Relaxed structures: I-42d AgInSe2(101) on P-4m2 InGaSb2(100) [zincblende (110)]

2 cells of AgInSe2(101) on 3 of InGaSb2(100), with [010] along [001]; the film is strained by +4.2% and +0.4% in the plane and −3.1% along its normal. The learned potential PET-MAD placed the film on the substrate, for up to three pairs of terminations. DFT then relaxed up to 6 Å on each side of the interface, with the rest of the substrate held and the rest of the film rigid, and the same atoms of each slab alone.

The interface (20 Ag, 15 Ga, 35 In, 30 Sb and 40 Se atoms), relaxed in r2SCAN+rVV10:
140
Lattice="0 6.3882 0 -13.3339 0 0 0 0 60.48" pbc="T T F"
Sb -8.892 1.559 6.517
Sb -4.447 1.559 6.517
Sb -0.003 1.559 6.517
Ga -11.115 2.757 7.377
Ga -6.67 2.757 7.377
Ga -2.225 2.757 7.377
In -13.331 0.079 8.95
In -8.887 0.079 8.95
In -4.442 0.079 8.95
Sb -11.112 4.736 9.11
Sb -6.668 4.736 9.11
Sb -2.223 4.736 9.11
Sb -8.889 1.708 11.278
Sb -4.445 1.708 11.278
Sb 0 1.708 11.278
Ga -11.112 3.194 11.278
Ga -6.667 3.194 11.278
Ga -2.222 3.194 11.278
In -8.889 0 13.5
In -4.445 0 13.5
In 0 0 13.5
Sb -11.112 4.681 13.5
Sb -6.667 4.681 13.5
Sb -2.222 4.681 13.5
Sb -8.889 1.708 15.722
Sb -4.445 1.708 15.722
Sb 0 1.708 15.722
Ga -11.112 3.194 15.722
Ga -6.667 3.194 15.722
Ga -2.222 3.194 15.722
In -8.889 0 17.945
In -4.445 0 17.945
In 0 0 17.945
Sb -11.112 4.681 17.945
Sb -6.667 4.681 17.945
Sb -2.222 4.681 17.945
Sb -8.889 1.708 20.167
Sb -4.445 1.708 20.167
Sb 0 1.708 20.167
Ga -11.112 3.194 20.167
Ga -6.667 3.194 20.167
Ga -2.222 3.194 20.167
Sb -6.648 4.749 22.285
In -8.907 0.002 22.392
In -4.417 0.034 22.406
Sb -11.139 4.681 22.406
Sb -2.221 4.682 22.389
In -0.02 0.038 22.465
Sb -8.777 1.798 24.537
Ga -11.101 3.072 24.549
Ga -6.593 3.39 24.522
Sb -4.491 1.708 24.645
Ga -2.286 3.208 24.615
Sb -0.056 1.734 24.764
In -8.673 6.262 26.528
Sb -11.028 4.696 26.648
Sb -2.405 4.921 26.703
Sb -6.69 4.382 26.933
In -13.284 6.307 26.929
In -4.833 0.089 26.963
Se -2.125 3.315 28.752
Se -9.429 0.945 28.865
In -4.43 1.753 29.179
In -10.747 5.081 29.427
Se -12.975 0.226 29.697
Se -6.018 3.51 30.274
In -1.643 5.154 30.615
In -8.115 2.158 30.748
Se -3.412 0.503 31.315
Se -10.223 3.605 31.46
Ag -12.27 1.875 31.751
Ag -5.434 5.416 32.022
Se -7.562 0.46 32.649
Se -0.806 3.664 32.578
Ag -2.828 2.153 33.36
Ag -9.533 5.314 33.375
Se -11.619 0.415 33.938
Se -4.952 3.609 33.938
In -6.934 2.038 34.616
In -0.267 5.232 34.616
Se -2.306 0.352 35.249
Se -8.973 3.546 35.249
In -11.008 2.035 35.888
In -4.341 5.229 35.888
Se -6.322 0.414 36.566
Se -12.989 3.608 36.566
Ag -1.725 2.066 37.2
Ag -8.392 5.26 37.2
Se -10.387 0.48 37.887
Se -3.72 3.675 37.887
Ag -5.721 2.07 38.566
Ag -12.388 5.264 38.566
Se -1.125 0.415 39.208
Se -7.792 3.609 39.208
In -9.775 2.038 39.887
In -3.108 5.232 39.887
Se -5.146 0.352 40.52
Se -11.813 3.546 40.52
In -0.515 2.035 41.158
In -7.182 5.229 41.158
Se -9.163 0.414 41.836
Se -2.496 3.608 41.836
Ag -4.565 2.066 42.471
Ag -11.232 5.26 42.471
Se -13.227 0.48 43.158
Se -6.56 3.675 43.158
Ag -8.561 2.07 43.836
Ag -1.894 5.264 43.836
Se -3.966 0.415 44.478
Se -10.633 3.609 44.478
In -12.615 2.038 45.157
In -5.948 5.232 45.157
Se -7.986 0.352 45.79
Se -1.319 3.546 45.79
In -3.355 2.035 46.429
In -10.022 5.229 46.429
Se -12.003 0.414 47.106
Se -5.336 3.608 47.106
Ag -7.406 2.066 47.741
Ag -0.739 5.26 47.741
Se -2.734 0.48 48.428
Se -9.401 3.675 48.428
Ag -11.401 2.07 49.106
Ag -4.734 5.264 49.106
Se -6.773 0.427 49.731
Se -0.106 3.622 49.731
In -2.038 2.014 50.412
In -8.704 5.208 50.412
Se -10.793 0.284 51.007
Se -4.126 3.478 51.007
In -6.127 1.939 51.785
In -12.794 5.133 51.785
Se -1.577 0.264 52.317
Se -8.244 3.458 52.317
Ag -10.781 2.358 52.52
Ag -4.114 5.552 52.52
Ag -0.239 2.126 53.288
Ag -6.906 5.32 53.288
Se -5.449 0.81 53.977
Se -12.116 4.004 53.977

The strained slab of I-42d AgInSe2(101) alone (20 Ag, 20 In and 40 Se atoms), relaxed in r2SCAN+rVV10:
80
Lattice="0 6.3882 0 -13.3339 0 0 0 0 38.4" pbc="T T F"
Se -8.822 0.28 6.615
Se -2.155 3.474 6.614
Se -12.95 0.385 7.557
Se -6.283 3.579 7.557
In -4.031 2.423 7.912
In -10.698 5.617 7.911
In -8.19 2.028 8.38
In -1.522 5.222 8.38
Se -3.65 0.23 9.183
Se -10.318 3.425 9.183
Ag -12.511 1.868 9.691
Ag -5.844 5.062 9.691
Se -7.599 0.508 10.442
Se -0.932 3.703 10.442
Ag -2.912 2.013 11.018
Ag -9.579 5.207 11.018
Se -11.609 0.415 11.746
Se -4.942 3.609 11.746
In -6.925 2.038 12.425
In -0.258 5.232 12.425
Se -2.296 0.352 13.058
Se -8.963 3.546 13.058
In -10.998 2.035 13.697
In -4.331 5.229 13.697
Se -6.312 0.414 14.375
Se -12.979 3.608 14.375
Ag -1.715 2.066 15.009
Ag -8.382 5.26 15.009
Se -10.377 0.481 15.696
Se -3.71 3.675 15.696
Ag -5.711 2.07 16.374
Ag -12.378 5.264 16.374
Se -1.116 0.415 17.017
Se -7.783 3.609 17.017
In -9.765 2.038 17.695
In -3.098 5.232 17.695
Se -5.136 0.352 18.328
Se -11.803 3.546 18.328
In -0.505 2.035 18.967
In -7.172 5.229 18.967
Se -9.153 0.414 19.645
Se -2.486 3.608 19.645
Ag -4.555 2.066 20.279
Ag -11.222 5.26 20.279
Se -13.218 0.481 20.966
Se -6.551 3.675 20.966
Ag -8.551 2.07 21.644
Ag -1.884 5.264 21.644
Se -3.956 0.415 22.287
Se -10.623 3.609 22.287
In -12.605 2.038 22.965
In -5.938 5.232 22.965
Se -7.977 0.352 23.599
Se -1.31 3.546 23.599
In -3.345 2.035 24.237
In -10.012 5.229 24.237
Se -11.993 0.414 24.915
Se -5.326 3.608 24.915
Ag -7.396 2.066 25.549
Ag -0.729 5.26 25.549
Se -2.724 0.481 26.236
Se -9.391 3.675 26.236
Ag -11.391 2.07 26.915
Ag -4.724 5.264 26.915
Se -6.763 0.428 27.539
Se -0.096 3.622 27.539
In -2.028 2.014 28.221
In -8.695 5.208 28.221
Se -10.783 0.284 28.815
Se -4.116 3.478 28.815
In -6.117 1.939 29.593
In -12.784 5.133 29.593
Se -1.567 0.264 30.126
Se -8.234 3.458 30.126
Ag -10.772 2.358 30.329
Ag -4.105 5.553 30.329
Ag -0.23 2.126 31.096
Ag -6.897 5.32 31.096
Se -5.439 0.81 31.785
Se -12.106 4.004 31.785

The interface (20 Ag, 15 Ga, 35 In, 30 Sb and 40 Se atoms), relaxed in r2SCAN+rVV10:
140
Lattice="0 6.3882 0 -13.3339 0 0 0 0 60.48" pbc="T T F"
Sb -11.119 4.46 6.646
Sb -6.674 4.46 6.646
Sb -2.229 4.46 6.646
In -8.896 5.939 7.396
In -4.452 5.939 7.396
In -0.007 5.939 7.396
Ga -11.106 3.246 9.028
Ga -6.662 3.246 9.028
Ga -2.217 3.246 9.028
Sb -13.331 1.752 9.088
Sb -8.886 1.752 9.088
Sb -4.441 1.752 9.088
In -8.889 0 11.305
In -4.445 0 11.305
In 0 0 11.305
Sb -11.112 4.681 11.305
Sb -6.667 4.681 11.305
Sb -2.222 4.681 11.305
Sb -8.889 1.708 13.528
Sb -4.445 1.708 13.528
Sb 0 1.708 13.528
Ga -11.112 3.194 13.528
Ga -6.667 3.194 13.528
Ga -2.222 3.194 13.528
In -8.889 0 15.75
In -4.445 0 15.75
In 0 0 15.75
Sb -11.112 4.681 15.75
Sb -6.667 4.681 15.75
Sb -2.222 4.681 15.75
Sb -8.889 1.708 17.972
Sb -4.445 1.708 17.972
Sb 0 1.708 17.972
Ga -11.112 3.194 17.972
Ga -6.667 3.194 17.972
Ga -2.222 3.194 17.972
In -8.889 0 20.195
In -4.445 0 20.195
In 0 0 20.195
Sb -11.112 4.681 20.195
Sb -6.667 4.681 20.195
Sb -2.222 4.681 20.195
Sb -13.315 1.711 22.406
Sb -8.909 1.712 22.421
Sb -4.457 1.709 22.448
Ga -11.126 3.217 22.406
Ga -6.689 3.196 22.448
Ga -2.2 3.176 22.383
Sb -2.091 4.755 24.501
In -4.447 6.206 24.541
In -8.937 0.001 24.645
Sb -11.169 4.694 24.618
Sb -6.738 4.65 24.739
In -13.277 0.189 24.759
Ga -2.102 3.109 26.55
Sb -4.339 1.605 26.695
Sb -9.029 1.863 26.793
Ga -6.586 3.01 26.888
Ga -11.402 3.299 26.89
Sb -0.07 1.563 27.195
Se -2.793 4.321 28.639
Se -8.718 0.148 28.726
In -11.005 4.922 28.957
In -4.067 2.073 29.421
Se -6.341 3.524 29.512
Se -12.499 0.214 30.286
In -1.395 5.419 30.548
In -8.257 2.003 30.558
Se -10.073 3.71 31.157
Se -3.484 0.485 31.341
Ag -5.545 5.145 31.606
Ag -12.139 2.332 31.929
Se -7.434 0.5 32.492
Se -0.93 3.741 32.504
Ag -9.52 5.386 33.187
Ag -2.869 2.2 33.284
Se -11.613 0.493 33.811
Se -4.946 3.687 33.811
In -6.929 2.116 34.49
In -0.262 5.31 34.49
Se -2.3 0.43 35.123
Se -8.967 3.624 35.123
In -11.002 2.113 35.762
In -4.335 5.307 35.762
Se -6.317 0.492 36.439
Se -12.984 3.686 36.439
Ag -1.719 2.144 37.074
Ag -8.386 5.338 37.074
Se -10.381 0.558 37.761
Se -3.714 3.753 37.761
Ag -5.715 2.148 38.439
Ag -12.382 5.342 38.439
Se -1.12 0.493 39.082
Se -7.787 3.687 39.082
In -9.769 2.116 39.76
In -3.102 5.31 39.76
Se -5.14 0.43 40.393
Se -11.807 3.624 40.393
In -0.509 2.113 41.032
In -7.176 5.307 41.032
Se -9.157 0.492 41.71
Se -2.49 3.686 41.71
Ag -4.559 2.144 42.344
Ag -11.226 5.338 42.344
Se -13.222 0.558 43.031
Se -6.555 3.753 43.031
Ag -8.555 2.148 43.709
Ag -1.888 5.342 43.709
Se -3.96 0.493 44.352
Se -10.627 3.687 44.352
In -12.609 2.116 45.03
In -5.942 5.31 45.03
Se -7.981 0.43 45.664
Se -1.314 3.624 45.664
In -3.349 2.113 46.302
In -10.016 5.307 46.302
Se -11.997 0.492 46.98
Se -5.33 3.686 46.98
Ag -7.4 2.144 47.614
Ag -0.733 5.338 47.614
Se -2.728 0.558 48.301
Se -9.395 3.753 48.301
Ag -11.396 2.148 48.98
Ag -4.729 5.342 48.98
Se -6.767 0.505 49.604
Se -0.1 3.7 49.604
In -2.032 2.092 50.286
In -8.699 5.286 50.286
Se -10.787 0.362 50.88
Se -4.12 3.556 50.88
In -6.121 2.017 51.658
In -12.788 5.211 51.658
Se -1.571 0.342 52.191
Se -8.238 3.536 52.191
Ag -10.776 2.436 52.394
Ag -4.109 5.63 52.394
Ag -0.234 2.204 53.161
Ag -6.901 5.398 53.161
Se -5.443 0.888 53.85
Se -12.11 4.082 53.85

The interface (20 Ag, 15 Ga, 35 In, 30 Sb and 40 Se atoms), relaxed in r2SCAN+rVV10:
140
Lattice="0 6.3882 0 -13.3339 0 0 0 0 60.48" pbc="T T F"
Sb -8.892 1.559 6.67
Sb -4.447 1.559 6.67
Sb -0.003 1.559 6.67
Ga -11.115 2.757 7.531
Ga -6.67 2.757 7.531
Ga -2.225 2.757 7.531
In -13.331 0.079 9.103
In -8.887 0.079 9.103
In -4.442 0.079 9.103
Sb -11.112 4.736 9.263
Sb -6.668 4.736 9.263
Sb -2.223 4.736 9.263
Sb -8.889 1.708 11.431
Sb -4.445 1.708 11.431
Sb 0 1.708 11.431
Ga -11.112 3.194 11.431
Ga -6.667 3.194 11.431
Ga -2.222 3.194 11.431
In -8.889 0 13.653
In -4.445 0 13.653
In 0 0 13.653
Sb -11.112 4.681 13.653
Sb -6.667 4.681 13.653
Sb -2.222 4.681 13.653
Sb -8.889 1.708 15.876
Sb -4.445 1.708 15.876
Sb 0 1.708 15.876
Ga -11.112 3.194 15.876
Ga -6.667 3.194 15.876
Ga -2.222 3.194 15.876
In -8.889 0 18.098
In -4.445 0 18.098
In 0 0 18.098
Sb -11.112 4.681 18.098
Sb -6.667 4.681 18.098
Sb -2.222 4.681 18.098
Sb -8.889 1.708 20.32
Sb -4.445 1.708 20.32
Sb 0 1.708 20.32
Ga -11.112 3.194 20.32
Ga -6.667 3.194 20.32
Ga -2.222 3.194 20.32
In -4.476 0.009 22.54
Sb -11.106 4.676 22.545
Sb -6.689 4.69 22.548
Sb -2.24 4.709 22.465
In -13.319 6.384 22.549
In -8.91 0.043 22.615
Ga -2.223 3.206 24.625
Sb -4.452 1.659 24.794
Sb -0.041 1.657 24.796
Ga -11.231 3.241 24.799
Ga -6.622 3.232 24.782
Sb -8.913 1.852 24.859
Sb -11.284 5.058 26.831
In -4.278 6.008 26.773
In -8.689 6.216 26.776
Sb -2.108 4.283 26.976
In -0.364 0.216 27.232
Sb -6.67 4.369 27.221
Ag -8.487 2.54 28.315
Se -10.965 3.527 28.935
Se -4.674 1.227 28.964
Ag -2.258 0.122 29.23
Ag -0.081 1.963 29.297
Ag -5.932 5.54 29.895
Se -8.316 0.533 30.093
Se -1.569 4.036 30.339
In -10.355 5.338 30.795
In -3.466 2.378 30.969
Se -12.211 0.649 31.493
Se -5.618 3.729 31.669
In -7.686 2.185 32.119
In -0.878 5.583 32.291
Se -9.569 3.869 32.819
Se -2.924 0.7 32.907
Ag -11.619 2.319 33.498
Ag -4.952 5.513 33.498
Se -6.947 0.734 34.185
Se -0.28 3.928 34.185
Ag -2.281 2.323 34.863
Ag -8.947 5.517 34.863
Se -11.019 0.668 35.506
Se -4.352 3.862 35.506
In -6.335 2.291 36.184
In -13.002 5.485 36.184
Se -1.706 0.605 36.818
Se -8.373 3.799 36.818
In -10.409 2.288 37.456
In -3.742 5.482 37.456
Se -5.723 0.667 38.134
Se -12.39 3.861 38.134
Ag -1.125 2.319 38.768
Ag -7.792 5.513 38.768
Se -9.787 0.734 39.455
Se -3.12 3.928 39.455
Ag -5.121 2.323 40.134
Ag -11.788 5.517 40.134
Se -0.526 0.668 40.776
Se -7.193 3.862 40.776
In -9.175 2.291 41.455
In -2.508 5.485 41.455
Se -4.546 0.605 42.088
Se -11.213 3.799 42.088
In -13.249 2.288 42.726
In -6.582 5.482 42.726
Se -8.563 0.667 43.404
Se -1.896 3.861 43.404
Ag -3.966 2.319 44.039
Ag -10.633 5.513 44.039
Se -12.628 0.734 44.726
Se -5.961 3.928 44.726
Ag -7.961 2.323 45.404
Ag -1.294 5.517 45.404
Se -3.366 0.668 46.046
Se -10.033 3.862 46.046
In -12.015 2.291 46.725
In -5.348 5.485 46.725
Se -7.387 0.605 47.358
Se -0.72 3.799 47.358
In -2.755 2.288 47.997
In -9.422 5.482 47.997
Se -11.403 0.667 48.674
Se -4.737 3.861 48.674
Ag -6.775 2.273 49.398
Ag -0.108 5.467 49.398
Se -2.079 0.764 49.983
Se -8.746 3.959 49.983
Ag -10.518 2.14 50.721
Ag -3.851 5.334 50.721
Se -6.038 0.494 51.242
Se -12.705 3.688 51.242
In -1.501 2.29 52.043
In -8.168 5.484 52.043
In -5.665 2.685 52.509
In -12.332 5.879 52.509
Se -10.076 0.647 52.855
Se -3.409 3.841 52.855
Se -0.866 0.545 53.81
Se -7.533 3.74 53.81

The strained slab of I-42d AgInSe2(101) alone (20 Ag, 20 In and 40 Se atoms), relaxed in r2SCAN+rVV10:
80
Lattice="0 6.3882 0 -13.3339 0 0 0 0 38.4" pbc="T T F"
Se -4.266 1.036 6.62
Se -10.932 4.23 6.62
Ag -9.485 2.338 7.267
Ag -2.819 5.531 7.268
Ag -12.274 2.589 8.068
Ag -5.608 5.783 8.067
Se -8.131 0.507 8.268
Se -1.464 3.701 8.268
In -3.567 2.173 8.794
In -10.234 5.367 8.794
Se -12.232 0.519 9.575
Se -5.565 3.713 9.575
In -7.656 2.25 10.173
In -0.989 5.444 10.173
Se -2.922 0.665 10.851
Se -9.589 3.859 10.851
Ag -11.633 2.305 11.475
Ag -4.966 5.5 11.475
Se -6.961 0.72 12.162
Se -0.294 3.914 12.162
Ag -2.295 2.309 12.84
Ag -8.961 5.503 12.84
Se -11.033 0.654 13.482
Se -4.366 3.848 13.482
In -6.349 2.277 14.161
In -13.016 5.471 14.161
Se -1.72 0.591 14.794
Se -8.387 3.785 14.794
In -10.422 2.274 15.433
In -3.756 5.468 15.433
Se -5.737 0.653 16.11
Se -12.404 3.847 16.11
Ag -1.139 2.305 16.745
Ag -7.806 5.5 16.745
Se -9.801 0.72 17.432
Se -3.134 3.914 17.432
Ag -5.135 2.309 18.11
Ag -11.802 5.503 18.11
Se -0.54 0.654 18.753
Se -7.207 3.848 18.753
In -9.189 2.277 19.431
In -2.522 5.471 19.431
Se -4.56 0.591 20.064
Se -11.227 3.785 20.064
In -13.263 2.274 20.703
In -6.596 5.468 20.703
Se -8.577 0.653 21.381
Se -1.91 3.847 21.381
Ag -3.979 2.305 22.015
Ag -10.646 5.5 22.015
Se -12.642 0.72 22.702
Se -5.975 3.914 22.702
Ag -7.975 2.309 23.38
Ag -1.308 5.503 23.38
Se -3.38 0.654 24.023
Se -10.047 3.848 24.023
In -12.029 2.277 24.701
In -5.362 5.471 24.701
Se -7.401 0.591 25.335
Se -0.734 3.785 25.335
In -2.769 2.274 25.973
In -9.436 5.468 25.973
Se -11.417 0.653 26.651
Se -4.75 3.847 26.651
Ag -6.789 2.259 27.375
Ag -0.122 5.453 27.375
Se -2.093 0.751 27.959
Se -8.76 3.945 27.959
Ag -10.532 2.126 28.698
Ag -3.865 5.32 28.698
Se -6.052 0.48 29.219
Se -12.719 3.675 29.219
In -1.515 2.276 30.019
In -8.182 5.47 30.019
In -5.679 2.671 30.485
In -12.346 5.865 30.485
Se -10.09 0.633 30.831
Se -3.423 3.827 30.831
Se -0.88 0.532 31.787
Se -7.547 3.726 31.787
